Relaxed structures from a DFT study of interstitial H near the interface of Si4O5N2 on Si(001)

They can include metastable forms and reference structures, such as a clean host or a free molecule. Learned potentials proposed many of the starting structures, and made any amorphous part.

A periodic cell (H7N22O54Si154, charge -1), relaxed in r2SCAN:
237
Lattice="11.5491 0 0 0 11.5491 0 -0.5436 -0.5228 28.8671" pbc="T T T"
O 10.99 7.31 0.137
O 0.452 11.376 0.31
O 3.358 11.356 0.336
Si 9.378 3.854 0.506
Si 10.357 11.444 0.488
O 5.22 6.059 0.608
Si 5.003 11.283 0.619
Si 2.21 3.61 0.681
Si 4.64 7.569 0.654
Si 5.213 3.312 0.856
Si 9.551 7.476 0.98
Si 2.332 7.615 0.989
Si 1.9 11.382 1.123
Si 9.608 1.813 1.794
O 5.569 8.091 1.89
Si 9.608 9.601 1.95
Si 5.527 5.263 2.048
Si 1.837 5.571 2.036
Si 5.516 1.477 2.15
Si 1.873 1.855 2.241
Si 9.468 5.53 2.183
Si 5.574 9.694 2.294
Si 1.865 9.442 2.367
Si 7.623 1.739 3.254
Si 11.383 1.872 3.411
Si 7.468 5.609 3.389
Si 11.448 5.586 3.436
Si 7.665 9.663 3.38
Si 3.695 5.585 3.511
Si 11.383 9.472 3.509
Si 3.725 1.739 3.643
Si 3.722 9.589 3.743
Si 7.53 3.663 4.727
Si 7.538 7.614 4.689
Si 7.611 -0.055 4.809
Si 11.379 7.52 4.818
Si 11.384 11.46 4.784
Si 3.721 3.705 4.918
Si 11.402 3.718 4.857
Si 3.724 7.533 4.878
Si 3.655 -0.087 5.062
Si 9.427 7.542 6.141
Si 9.494 -0.101 6.195
Si 1.763 3.691 6.239
Si 5.669 3.682 6.21
Si 9.436 3.708 6.165
Si 1.756 7.544 6.191
Si 5.671 7.559 6.175
Si 5.68 11.43 6.216
Si 1.678 -0.107 6.261
Si 9.424 5.635 7.545
Si 1.711 9.48 7.541
Si 5.629 9.483 7.547
Si 9.447 9.484 7.517
Si 1.726 1.787 7.617
Si 5.636 1.771 7.589
Si 9.46 1.797 7.574
Si 1.748 5.635 7.581
Si 5.659 5.631 7.551
Si 3.683 1.749 8.917
Si 7.537 1.759 8.949
Si 3.701 5.632 8.914
Si 11.354 5.631 8.932
Si 3.653 9.492 8.868
Si 7.537 9.489 8.919
Si 11.356 9.483 8.911
Si 11.365 1.778 8.965
Si 7.534 5.629 8.957
Si -0.188 -0.165 10.319
Si 3.648 -0.174 10.282
Si 7.51 -0.161 10.33
Si -0.189 3.693 10.302
Si 3.671 3.672 10.255
Si 7.507 3.678 10.287
Si -0.188 7.584 10.281
Si 3.649 7.592 10.255
Si 7.517 7.579 10.29
Si 1.759 3.647 11.636
Si 9.421 3.634 11.629
Si 5.57 3.673 11.633
Si 9.445 7.598 11.64
Si 5.562 7.651 11.62
Si 1.749 -0.184 11.691
Si 5.542 -0.17 11.669
Si 9.44 -0.165 11.693
Si 1.733 7.55 11.659
Si 9.454 5.603 12.854
Si 5.493 5.681 12.853
Si 5.518 1.746 13.025
Si 1.727 5.572 12.964
Si 1.72 1.742 13.061
Si 9.416 1.747 13.07
Si 1.776 9.448 13.089
Si 5.578 9.514 13.124
Si 9.418 9.484 13.089
Si 7.473 5.748 14.037
Si -0.239 5.411 14.259
Si 3.649 5.661 14.326
Si 7.434 1.705 14.379
Si -0.183 9.396 14.409
Si -0.205 1.685 14.45
Si 3.628 1.789 14.461
Si 7.514 9.614 14.527
Si 3.674 9.448 14.551
Si 7.277 3.834 15.286
Si -0.174 7.335 15.54
Si 7.454 7.52 15.575
Si -0.214 -0.263 15.817
Si 3.548 3.791 15.759
Si 3.667 -0.12 15.859
Si 11.239 3.583 15.852
Si 3.664 7.457 15.9
Si 7.548 -0.018 16.067
Si 9.403 7.023 16.733
Si 9.003 3.806 16.76
Si 5.565 4.414 16.797
Si 5.713 6.765 16.95
Si 1.611 6.877 16.985
Si 1.685 0.11 17.106
H 1.671 1.609 17.111
Si 1.645 4.348 17.103
Si 5.504 -0.059 17.364
Si 9.615 -0.04 17.439
N 9.227 5.378 17.406
O 8.215 2.716 17.783
O 5.973 3.927 18.344
N 9.653 7.607 18.347
O 1.288 7.853 18.274
O 5.268 10.097 18.257
O 9.343 10.22 18.384
O 10.201 1.118 18.476
N 5.566 1.317 18.485
O 6.206 6.901 18.509
Si 6.821 2.57 18.635
O 1.924 3.65 18.567
Si 9.635 5.996 18.934
Si 9.246 8.912 19.333
O 11.079 5.458 19.443
Si 1.753 -0.114 19.474
O 3.326 8.656 19.603
Si 4.343 9.921 19.614
N 3.477 -0.127 19.701
Si 1.716 8.366 19.756
Si 4.462 1.297 19.873
Si 7.062 7.028 19.887
N 7.666 8.654 19.949
Si 10.789 1.284 20.01
N 0.972 1.447 19.989
O 7.335 2.316 20.135
Si 1.86 2.994 20.063
N 8.434 5.917 20.123
N 1.077 9.951 20.179
N 3.424 2.519 20.623
O 10.22 8.933 20.643
O 1.307 7.058 20.705
O 7.469 -0.311 20.784
O 10.458 -0.072 20.787
Si 0.386 5.672 20.819
O 10.084 2.473 20.864
H 6.085 6.79 20.949
O 5.335 9.682 20.866
O 1.249 4.259 20.97
Si 6.949 9.728 21.06
Si -0.341 10.103 21.224
Si 6.998 1.174 21.266
N 5.318 1.167 21.409
Si 8.978 5.62 21.731
N 10.707 5.826 22.029
H 2.853 0.592 22.213
Si 3.848 1.656 22.177
O 8.573 4.13 22.205
Si 9.233 2.655 22.262
O 7.987 1.619 22.464
O 8.086 6.681 22.56
O 7.328 9.263 22.576
H 2.07 10.531 22.749
O -0.132 10.136 22.789
Si 7.253 7.824 23.323
O 5.671 7.431 23.383
O 10.188 2.491 23.539
O 3.959 2.117 23.734
Si 10.962 6.116 23.716
H 1.186 4.601 23.77
Si 1.17 10.8 23.89
O 10.808 7.681 24.086
O 0.216 0.575 24.318
N 0.881 5.421 24.28
O 3.298 8.122 24.346
H 7.105 4.375 24.393
O 9.643 5.488 24.451
O 2.572 -0.038 24.691
Si 4.761 7.55 24.715
Si 10.681 1.624 24.824
N 7.871 7.772 24.917
Si 3.628 1.079 25.023
N 0.954 9.475 25.039
N 7.137 4.98 25.201
Si 8.42 6.106 25.317
Si 10.994 8.766 25.284
O 4.648 6.08 25.432
O 9.835 9.879 25.446
O 5.055 0.41 25.457
Si 2.241 8.526 25.53
O 9.418 0.906 25.569
N 5.446 8.676 25.828
O -0.323 2.732 25.894
Si 1.383 5.554 25.933
Si 7.132 8.89 26.03
N 7.36 10.613 26.031
Si 5.781 5.195 26.211
O 1.851 7.074 26.169
Si 9.012 11.035 26.219
O 3.134 2 26.264
O 2.524 4.509 26.413
Si 6.03 -0.012 26.678
O 10.973 7.932 26.692
O 2.997 9.334 26.707
N 5.151 3.738 26.861
N 8.926 6.199 26.935
N 0.03 5.244 26.972
Si 3.457 3.358 27.07
Si 4.514 9.143 27.176
Si -0.347 3.583 27.264
O 6.598 1.347 27.384
O 6.356 6.095 27.446
Si 10.527 6.539 27.388
O 7.533 8.44 27.55
O 9.298 -0.499 27.828
Si 7.698 6.855 27.94
N 5.157 10.591 27.883
Si 6.118 2.795 27.975
O 9.844 3.48 28.118
O 0.715 2.875 28.255
O 4.501 7.949 28.263
H 1.269 7.323 28.5
O 7.422 3.536 28.583
N 3.21 3.072 28.786

A periodic cell (H7N22O54Si154, charge -1), relaxed in r2SCAN:
237
Lattice="11.5491 0 0 0 11.5491 0 -0.5436 -0.5228 28.8671" pbc="T T T"
O 10.927 7.429 0.039
O 0.325 11.43 0.331
O 3.266 11.365 0.321
Si 9.314 3.85 0.591
O 5.151 6.038 0.601
Si 4.579 7.552 0.639
Si 4.913 11.266 0.596
Si 10.239 11.536 0.613
Si 2.216 3.562 0.665
Si 5.217 3.297 0.841
Si 9.52 7.503 0.939
Si 2.274 7.607 0.976
Si 1.8 11.389 1.109
O 5.536 8.088 1.849
Si 9.56 1.859 1.939
Si 5.489 5.257 2.042
Si 1.812 5.548 2.01
Si 9.54 9.612 1.962
Si 5.49 1.459 2.136
Si 9.427 5.578 2.192
Si 1.837 1.847 2.256
Si 1.799 9.44 2.344
Si 5.515 9.687 2.27
Si 7.567 1.747 3.308
Si 7.428 5.638 3.392
Si 11.426 5.583 3.427
Si 7.603 9.671 3.382
Si 11.375 1.903 3.474
Si 3.661 5.583 3.504
Si 11.333 9.478 3.507
Si 3.706 1.737 3.635
Si 3.667 9.589 3.719
Si 7.502 3.691 4.739
Si 7.5 7.631 4.699
Si 7.579 -0.059 4.83
Si 11.371 -0.086 4.796
Si 11.363 7.523 4.81
Si 3.705 3.707 4.914
Si 11.4 3.749 4.892
Si 3.696 7.538 4.866
Si 3.64 -0.091 5.052
Si 9.411 7.55 6.132
Si 9.48 -0.097 6.198
Si 5.648 3.702 6.218
Si 9.42 3.723 6.17
Si 1.74 7.553 6.189
Si 5.64 7.573 6.178
Si 5.655 11.433 6.226
Si 1.673 -0.101 6.265
Si 1.765 3.71 6.257
Si 9.421 5.65 7.545
Si 1.716 9.488 7.544
Si 9.45 9.489 7.514
Si 1.731 1.797 7.619
Si 5.63 1.784 7.587
Si 9.46 1.807 7.571
Si 5.646 5.649 7.557
Si 1.756 5.653 7.591
Si 5.62 9.491 7.557
Si 3.689 1.766 8.924
Si 7.54 1.77 8.942
Si 11.358 5.645 8.93
Si 3.705 5.652 8.929
Si 3.655 9.504 8.879
Si 7.543 9.498 8.912
Si 11.362 9.494 8.909
Si 11.369 1.791 8.962
Si 7.535 5.646 8.951
Si -0.169 -0.152 10.315
Si 3.668 -0.158 10.287
Si 7.53 -0.151 10.32
Si -0.171 3.707 10.297
Si 3.691 3.688 10.266
Si 7.525 3.692 10.274
Si -0.169 7.596 10.279
Si 3.667 7.61 10.268
Si 7.537 7.594 10.285
Si 9.439 3.65 11.618
Si 1.776 3.665 11.639
Si 5.606 3.691 11.633
Si 9.468 7.612 11.634
Si 5.592 7.669 11.617
Si 1.77 -0.166 11.69
Si 5.573 -0.156 11.665
Si 9.461 -0.151 11.685
Si 1.751 7.567 11.662
Si 9.484 5.617 12.844
Si 5.547 5.701 12.851
Si 5.572 1.761 13.019
Si 1.761 5.591 12.967
Si 1.751 1.759 13.062
Si 9.447 1.764 13.058
Si 1.807 9.467 13.087
Si 5.623 9.528 13.119
Si 9.454 9.498 13.081
Si 7.523 5.777 14.05
Si -0.211 5.435 14.25
Si 3.704 5.674 14.309
Si -0.18 1.706 14.443
Si 7.486 1.72 14.388
Si 3.682 1.809 14.436
Si -0.148 9.42 14.409
Si 3.719 9.456 14.533
Si 7.563 9.624 14.523
Si 7.332 3.856 15.287
Si -0.121 7.357 15.53
Si 7.539 7.548 15.602
Si 3.619 3.804 15.74
Si -0.182 -0.237 15.819
Si 3.74 -0.104 15.818
Si -0.262 3.609 15.836
Si 3.745 7.467 15.88
Si 7.63 -0.022 16.068
Si 9.067 3.852 16.753
Si 5.627 4.437 16.803
Si 9.495 7.076 16.789
Si 1.692 6.862 16.924
Si 1.754 0.164 17.029
H 1.735 1.661 17.033
Si 5.793 6.79 16.962
Si 1.71 4.352 17.062
Si 5.583 -0.06 17.315
N 9.284 5.42 17.413
Si 9.689 -0.049 17.501
O 8.301 2.748 17.775
O 1.374 7.828 18.215
O 5.357 10.083 18.195
O 6.039 3.933 18.345
N 5.656 1.319 18.433
N 9.792 7.615 18.424
O 2.003 3.657 18.525
O 6.302 6.953 18.516
O 9.49 10.209 18.463
O 10.234 1.111 18.555
Si 6.902 2.579 18.612
Si 9.715 5.983 18.954
Si 1.846 -0.088 19.365
O 11.155 5.406 19.422
Si 9.41 8.916 19.44
Si 4.428 9.905 19.547
N 3.564 -0.137 19.613
O 3.416 8.632 19.556
Si 1.803 8.34 19.685
Si 4.546 1.285 19.801
Si 7.158 7.036 19.901
N 1.048 1.453 19.952
Si 1.937 2.998 20.016
N 7.816 8.643 20.015
N 1.18 9.956 20.027
Si 10.867 1.298 20.066
O 7.409 2.302 20.112
N 8.502 5.896 20.13
N 3.497 2.494 20.56
O 1.356 7.056 20.655
O 7.56 -0.319 20.776
Si 0.451 5.645 20.803
O 10.394 8.998 20.774
O 5.423 9.674 20.797
O 10.598 -0.045 20.907
O 10.152 2.474 20.934
O 1.345 4.25 20.937
H 6.154 6.808 20.939
Si 7.027 9.726 21.064
Si 7.056 1.16 21.236
Si -0.078 10.172 21.199
N 5.376 1.129 21.348
Si 9.028 5.615 21.75
N 10.763 5.739 22.005
H 2.912 0.517 22.1
Si 3.893 1.603 22.084
O 8.576 4.134 22.23
Si 9.239 2.663 22.296
O 7.999 1.618 22.461
O 8.121 6.707 22.542
O 7.322 9.277 22.598
O 0.669 10.434 22.61
Si 7.263 7.827 23.328
O 5.677 7.429 23.381
O 3.976 2.062 23.645
O 10.134 2.474 23.614
Si 11.056 6.066 23.697
O -0.347 7.616 23.925
H 0.949 4.252 24.014
H 10.01 9.511 23.962
Si 1.026 10.9 24.156
H 7.02 4.468 24.271
N 0.872 5.217 24.314
O 3.24 8.112 24.312
O 2.527 -0.026 24.378
O 9.661 5.568 24.422
O 0.043 0.568 24.562
Si 4.712 7.535 24.682
Si 3.607 1.053 24.919
N 7.89 7.782 24.923
Si 10.481 1.651 24.968
N 7.1 4.987 25.135
Si 10.77 8.857 25.08
N 0.859 9.516 25.092
Si 8.406 6.092 25.301
O 4.946 0.278 25.4
O 4.599 6.05 25.377
Si 2.134 8.488 25.486
O 9.217 0.927 25.66
N 5.407 8.641 25.812
O 11.049 2.759 25.995
Si 1.337 5.498 25.952
Si 7.099 8.859 26.047
O 1.806 7.027 26.119
N 7.306 10.576 26.089
O 3.071 1.956 26.15
Si 5.734 5.165 26.157
O 9.965 9.943 26.17
O 10.821 7.733 26.349
Si 8.917 -0.467 26.461
O 2.49 4.467 26.452
O 2.933 9.314 26.635
Si 5.938 -0.073 26.655
N 5.115 3.69 26.804
N 8.845 6.082 26.94
Si 3.427 3.292 27.032
N 0.014 5.223 27.043
Si 4.438 9.102 27.14
O 6.461 1.314 27.315
Si 10.453 6.522 27.304
Si -0.377 3.592 27.368
O 6.281 6.032 27.428
O 7.466 8.365 27.558
Si 6.091 2.772 27.936
Si 7.632 6.776 27.931
N 5.055 10.555 27.861
O 8.972 -0.174 28.08
O 0.742 2.805 28.226
O 4.405 7.907 28.221
O 9.905 3.516 28.339
O 7.442 3.451 28.511
H 1.226 7.314 28.479
N 3.212 2.984 28.752

A periodic cell (H7N22O54Si154, charge +1), relaxed in r2SCAN:
237
Lattice="11.5491 0 0 0 11.5491 0 -0.5436 -0.5228 28.8671" pbc="T T T"
O 10.893 7.301 0.145
O 0.388 11.358 0.331
O 3.298 11.336 0.36
Si 10.29 11.422 0.493
Si 9.281 3.848 0.558
O 5.131 6.028 0.607
Si 4.946 11.263 0.618
Si 2.182 3.562 0.654
Si 4.566 7.545 0.655
Si 5.174 3.281 0.813
Si 9.454 7.453 0.985
Si 2.264 7.597 1.016
Si 1.837 11.361 1.137
Si 9.552 1.797 1.82
O 5.546 8.08 1.849
Si 5.462 5.234 2.039
Si 1.791 5.535 2.04
Si 9.542 9.58 1.968
Si 5.485 1.467 2.147
Si 9.378 5.526 2.226
Si 1.829 1.842 2.259
Si 5.531 9.668 2.298
Si 1.812 9.421 2.398
Si 7.581 1.73 3.273
Si 11.342 1.869 3.422
Si 7.389 5.607 3.415
Si 11.397 5.565 3.431
Si 7.613 9.662 3.402
Si 3.646 5.561 3.515
Si 11.327 9.472 3.521
Si 3.697 1.73 3.638
Si 3.682 9.575 3.751
Si 7.497 3.662 4.747
Si 7.498 7.616 4.711
Si 7.583 -0.056 4.834
Si 11.358 7.509 4.822
Si 11.361 11.457 4.806
Si 3.698 3.693 4.933
Si 11.374 3.716 4.876
Si 3.702 7.516 4.886
Si 3.646 11.452 5.072
Si 9.406 7.549 6.141
Si 5.662 -0.105 6.241
Si 9.473 -0.089 6.212
Si 1.746 3.694 6.247
Si 5.645 3.684 6.228
Si 9.413 3.714 6.176
Si 1.738 7.549 6.192
Si 5.643 7.57 6.193
Si 1.669 -0.098 6.271
Si 9.426 5.647 7.548
Si 9.45 9.491 7.522
Si 1.731 1.798 7.632
Si 5.631 1.787 7.617
Si 9.458 1.812 7.589
Si 1.751 5.643 7.585
Si 5.649 5.642 7.563
Si 1.722 9.485 7.552
Si 5.625 9.495 7.566
Si 3.685 1.774 8.944
Si 3.703 5.655 8.925
Si 11.361 5.658 8.93
Si 3.661 9.513 8.889
Si 7.545 9.508 8.924
Si 11.363 9.505 8.912
Si 7.544 1.782 8.966
Si 11.369 1.8 8.973
Si 7.54 5.655 8.953
Si -0.158 -0.143 10.318
Si 3.67 -0.149 10.303
Si 7.537 -0.141 10.333
Si -0.158 3.726 10.297
Si 3.691 3.707 10.276
Si 7.535 3.717 10.289
Si -0.158 7.606 10.281
Si 3.673 7.611 10.269
Si 7.543 7.599 10.29
Si 5.61 3.721 11.644
Si 9.459 3.688 11.626
Si 9.477 7.634 11.639
Si 5.598 7.679 11.629
Si 1.769 -0.15 11.708
Si 5.579 -0.143 11.681
Si 9.475 -0.137 11.689
Si 1.776 3.694 11.654
Si 1.76 7.589 11.672
Si 5.538 5.723 12.878
Si 9.514 5.652 12.866
Si 5.576 1.792 13.016
Si 9.476 1.793 13.037
Si 1.775 5.623 12.982
Si 1.762 1.785 13.064
Si 1.822 9.483 13.104
Si 5.625 9.54 13.126
Si 9.472 9.515 13.086
Si 7.54 5.813 14.066
Si -0.184 5.492 14.303
Si 7.518 1.756 14.362
Si 3.688 1.85 14.446
Si 3.695 5.721 14.358
Si -0.139 9.43 14.435
Si -0.172 1.735 14.454
Si 7.575 9.655 14.525
Si 3.729 9.483 14.56
Si 7.328 3.879 15.274
Si -0.069 7.399 15.618
Si 7.545 7.587 15.608
Si -0.151 -0.213 15.809
Si 3.762 -0.06 15.814
Si -0.224 3.641 15.843
Si 3.622 3.836 15.769
Si 3.715 7.514 15.938
Si 7.669 0.037 16.031
Si 9.079 3.861 16.744
Si 5.647 4.481 16.818
Si 9.502 7.087 16.82
Si 1.776 0.2 17.028
H 1.729 1.699 16.995
Si 5.778 6.842 16.959
Si 1.726 4.399 17.128
Si 1.697 6.922 17.121
Si 5.638 0.059 17.282
N 9.259 5.428 17.393
Si 9.715 -0.063 17.502
O 8.322 2.772 17.767
O 5.542 10.209 18.149
N 5.665 1.425 18.404
O 6.103 4.016 18.355
O 9.493 10.175 18.422
O 6.282 6.994 18.504
N 9.787 7.58 18.459
O 1.406 7.744 18.467
O 10.229 1.098 18.551
Si 6.929 2.636 18.624
O 2.004 3.688 18.576
Si 9.659 5.945 18.973
O 3.489 8.762 19.088
Si 1.869 -0.096 19.355
Si 9.421 8.908 19.449
Si 4.49 9.96 19.401
N 3.608 -0.083 19.52
O 11.022 5.246 19.471
Si 4.55 1.336 19.776
N 1.049 1.442 19.928
Si 7.12 7.058 19.898
Si 1.905 2.977 20.049
Si 2.047 8.319 19.96
N 7.823 8.639 20.018
N 1.207 10.009 20.024
Si 10.877 1.294 20.06
O 7.438 2.308 20.111
N 8.42 5.875 20.126
N 3.481 2.501 20.581
O 1.283 6.863 20.703
O 5.404 9.675 20.716
O 7.556 -0.329 20.772
Si 0.367 5.556 20.82
O 10.397 9.018 20.771
O 10.6 -0.029 20.927
O 10.146 2.476 20.907
H 6.105 6.86 20.932
O 1.225 4.136 21.01
Si 6.995 9.722 21.036
Si 7.063 1.155 21.223
Si -0.056 10.186 21.154
N 5.385 1.154 21.324
H 2.738 8.457 21.271
Si 8.947 5.583 21.739
N 10.667 5.778 22.036
H 2.943 0.453 22.072
Si 3.89 1.573 22.063
O 8.546 4.096 22.233
Si 9.241 2.638 22.268
O 8.011 1.585 22.457
O 8.043 6.643 22.576
O 7.263 9.244 22.58
O 0.55 10.353 22.666
Si 7.187 7.797 23.306
O 5.6 7.41 23.376
O 3.942 2.018 23.637
O 10.161 2.445 23.574
H 1.467 5.08 23.648
Si 10.915 6.143 23.698
O 10.731 7.742 24.022
Si 0.999 10.866 24.149
H 7.037 4.379 24.341
N 0.818 5.465 24.323
O 2.504 -0.09 24.385
O 3.19 8.078 24.361
O 9.632 5.521 24.499
O 0.043 0.529 24.624
Si 4.672 7.51 24.692
Si 3.565 1.027 24.907
Si 10.486 1.653 24.934
N 7.799 7.743 24.916
N 0.848 9.461 25.123
N 7.079 4.946 25.178
Si 8.352 6.083 25.315
Si 10.87 8.736 25.298
O 4.902 0.273 25.432
O 4.566 6.028 25.391
O 9.759 9.902 25.424
O 9.202 0.92 25.609
Si 2.162 8.49 25.565
N 5.349 8.625 25.824
O 11.011 2.753 25.988
Si 1.319 5.551 25.966
Si 7.034 8.831 26.028
N 7.257 10.554 26.032
O 3.016 1.944 26.13
Si 5.705 5.148 26.169
Si 8.889 11.011 26.231
O 1.81 7.066 26.268
O 2.446 4.468 26.412
Si 5.923 -0.075 26.652
O 10.85 7.89 26.679
O 2.924 9.382 26.675
N 5.073 3.671 26.799
Si 3.379 3.282 26.998
N -0.029 5.246 27.002
N 8.828 6.149 26.95
Si 4.426 9.112 27.167
O 6.486 1.3 27.314
Si -0.419 3.607 27.336
O 6.255 6.031 27.434
Si 10.423 6.504 27.402
O 7.422 8.384 27.554
O 9.222 11.004 27.834
Si 6.059 2.754 27.919
Si 7.59 6.799 27.942
N 5.08 10.549 27.886
O 0.68 2.837 28.235
O 4.366 7.914 28.241
O 9.851 3.582 28.299
O 7.391 3.457 28.512
H 1.18 7.324 28.54
N 3.167 2.979 28.731

A periodic cell (H7N22O54Si154, net moment 1 μB), relaxed in r2SCAN:
237
Lattice="11.5491 0 0 0 11.5491 0 -0.5436 -0.5228 28.8671" pbc="T T T"
O 10.91 7.318 0.165
O 0.382 11.342 0.296
O 3.291 11.309 0.309
Si 10.288 11.422 0.494
Si 2.212 3.526 0.631
Si 9.287 3.835 0.607
O 5.126 6.02 0.581
Si 4.556 7.535 0.642
Si 4.937 11.248 0.591
Si 5.21 3.27 0.808
Si 9.467 7.444 1.013
Si 2.258 7.586 1.018
Si 1.836 11.339 1.111
Si 9.555 1.779 1.827
O 5.538 8.066 1.833
Si 5.457 5.23 2.022
Si 1.787 5.507 2.001
Si 9.541 9.581 1.958
Si 5.482 1.445 2.123
Si 1.836 1.814 2.226
Si 9.352 5.518 2.248
Si 5.527 9.662 2.265
Si 1.809 9.419 2.382
Si 7.573 1.714 3.265
Si 11.353 1.854 3.413
Si 11.397 5.548 3.419
Si 7.363 5.611 3.423
Si 7.603 9.652 3.384
Si 3.636 5.552 3.495
Si 11.328 9.455 3.512
Si 3.695 1.717 3.623
Si 3.686 9.568 3.731
Si 7.484 3.649 4.732
Si 7.481 7.614 4.708
Si 7.572 -0.071 4.82
Si 11.347 7.493 4.804
Si 11.356 11.445 4.784
Si 3.691 3.681 4.909
Si 11.372 3.7 4.859
Si 3.69 7.511 4.863
Si 3.637 11.445 5.049
Si 9.398 7.53 6.131
Si 9.469 -0.107 6.192
Si 1.739 3.682 6.235
Si 5.633 3.672 6.216
Si 9.405 3.7 6.16
Si 1.727 7.534 6.179
Si 5.626 7.558 6.186
Si 5.649 11.426 6.224
Si 1.661 11.434 6.252
Si 9.411 5.63 7.539
Si 1.7 9.474 7.532
Si 9.437 9.477 7.508
Si 1.716 1.781 7.612
Si 5.617 1.768 7.595
Si 9.445 1.793 7.57
Si 1.737 5.63 7.575
Si 5.64 5.627 7.553
Si 5.606 9.483 7.555
Si 3.671 1.756 8.922
Si 7.529 1.763 8.945
Si 3.689 5.637 8.916
Si 11.347 5.634 8.928
Si 3.637 9.5 8.871
Si 7.531 9.492 8.909
Si 11.35 9.487 8.904
Si 11.356 1.782 8.959
Si 7.527 5.633 8.951
Si -0.183 -0.158 10.314
Si 3.651 -0.164 10.285
Si 7.518 -0.157 10.321
Si -0.182 3.698 10.298
Si 3.676 3.681 10.26
Si 7.517 3.685 10.279
Si -0.181 7.592 10.276
Si 3.652 7.603 10.253
Si 7.527 7.588 10.282
Si 9.431 3.647 11.626
Si 1.765 3.663 11.639
Si 5.59 3.692 11.627
Si 9.457 7.617 11.636
Si 5.574 7.671 11.607
Si 1.757 -0.165 11.69
Si 5.558 -0.154 11.662
Si 9.448 -0.149 11.688
Si 1.742 7.567 11.658
Si 9.473 5.622 12.845
Si 5.525 5.705 12.84
Si 5.558 1.766 13.016
Si 1.749 5.593 12.964
Si 1.743 1.76 13.066
Si 9.437 1.762 13.069
Si 1.8 9.471 13.086
Si 5.61 9.532 13.113
Si 9.441 9.506 13.089
Si 7.5 5.79 14.034
Si -0.22 5.447 14.251
Si 3.689 5.678 14.31
Si 7.467 1.732 14.392
Si 3.675 1.818 14.442
Si -0.154 9.433 14.409
Si -0.183 1.713 14.452
Si 3.713 9.469 14.535
Si 7.543 9.641 14.529
Si 7.311 3.876 15.276
Si -0.133 7.373 15.531
Si 7.51 7.556 15.59
Si -0.168 -0.23 15.833
Si 3.755 -0.092 15.83
Si -0.272 3.623 15.838
Si 3.607 3.814 15.751
Si 3.727 7.479 15.874
Si 7.6 0.001 16.086
Si 9.051 3.868 16.732
Si 5.617 4.443 16.812
Si 9.469 7.091 16.765
Si 1.678 6.888 16.928
Si 1.778 0.194 17.042
H 1.752 1.692 17.043
Si 5.766 6.797 16.954
Si 1.697 4.386 17.065
Si 5.559 -0.031 17.383
N 9.272 5.435 17.41
Si 9.676 -0.009 17.473
O 8.267 2.738 17.716
O 1.379 7.847 18.239
O 5.295 10.126 18.278
O 6.04 3.936 18.356
N 9.748 7.654 18.404
O 10.254 1.171 18.503
N 5.62 1.324 18.529
O 6.26 6.975 18.515
O 9.446 10.273 18.47
Si 6.897 2.574 18.606
O 1.983 3.746 18.557
Si 9.687 6.024 18.94
Si 1.86 -0.028 19.382
Si 9.348 8.957 19.406
O 11.121 5.466 19.454
O 3.39 8.676 19.638
Si 4.405 9.944 19.648
Si 1.779 8.391 19.698
N 3.542 -0.102 19.809
Si 4.523 1.31 19.946
N 1.073 1.525 19.924
Si 7.118 7.063 19.89
Si 10.894 1.386 19.998
Si 1.942 3.084 20.042
N 7.769 8.672 20.014
N 1.146 10.012 20.023
O 7.538 2.297 20.059
N 8.475 5.936 20.119
N 3.507 2.602 20.592
O 1.318 7.134 20.701
O 7.533 -0.311 20.818
Si 0.425 5.718 20.818
O 10.327 9.062 20.753
O 10.578 0.052 20.85
O 10.23 2.572 20.893
H 6.135 6.829 20.947
O 5.404 9.703 20.893
O 1.34 4.34 20.974
Si 7.013 9.734 21.108
Si -0.154 10.24 21.123
Si 7.147 1.211 21.215
N 5.476 1.357 21.406
Si 9.011 5.652 21.72
N 10.74 5.871 22.032
Si 4.462 2.586 22.105
O 8.619 4.161 22.204
Si 9.32 2.713 22.255
O 8.114 1.637 22.429
H 1.183 1.322 22.539
O 8.106 6.68 22.571
O 7.354 9.259 22.63
O 0.484 10.464 22.628
Si 7.253 7.802 23.341
O 5.667 7.409 23.362
Si 1.069 0.219 23.497
O 3.926 2.093 23.568
O 10.2 2.52 23.583
H 1.598 5.486 23.693
Si 10.917 6.193 23.726
O 10.566 7.774 23.98
H 1.003 9.272 23.953
O 2.531 0.007 24.194
H 7.105 4.348 24.346
O 3.243 7.959 24.335
N 0.843 5.585 24.362
O 9.67 5.49 24.501
O 0.053 0.639 24.681
Si 4.741 7.456 24.688
Si 3.633 1.048 24.805
N 7.83 7.712 24.949
Si 10.436 1.719 24.966
N 0.909 9.17 24.957
N 7.144 4.9 25.191
O 4.947 0.243 25.317
Si 8.398 6.052 25.342
Si 10.873 8.706 25.288
O 4.644 5.965 25.354
O 9.824 9.913 25.476
O 9.163 0.908 25.551
Si 2.232 8.359 25.566
N 5.372 8.587 25.821
Si 1.365 5.527 26.018
N 7.273 10.521 26.014
O 3.092 1.895 26.082
O 10.856 2.814 26.055
Si 7.053 8.804 26.052
Si 5.76 5.099 26.175
Si 8.897 11.01 26.234
O 2.457 4.378 26.352
O 1.997 6.97 26.38
Si 5.919 -0.1 26.597
O 2.936 9.359 26.615
O 10.918 7.855 26.664
N 5.111 3.636 26.785
Si 3.416 3.229 26.978
N 0.016 5.241 27.042
N 8.875 6.137 26.967
Si 4.427 9.095 27.151
O 6.477 1.271 27.257
Si -0.406 3.618 27.408
O 6.3 6 27.427
Si 10.465 6.499 27.436
O 7.443 8.361 27.572
O 9.206 -0.498 27.833
N 5.067 10.545 27.834
Si 6.1 2.718 27.911
Si 7.624 6.775 27.964
O 0.735 2.785 28.179
O 4.37 7.9 28.223
O 7.481 3.388 28.43
O 9.954 3.664 28.471
H 1.177 7.337 28.546
N 3.205 2.944 28.702
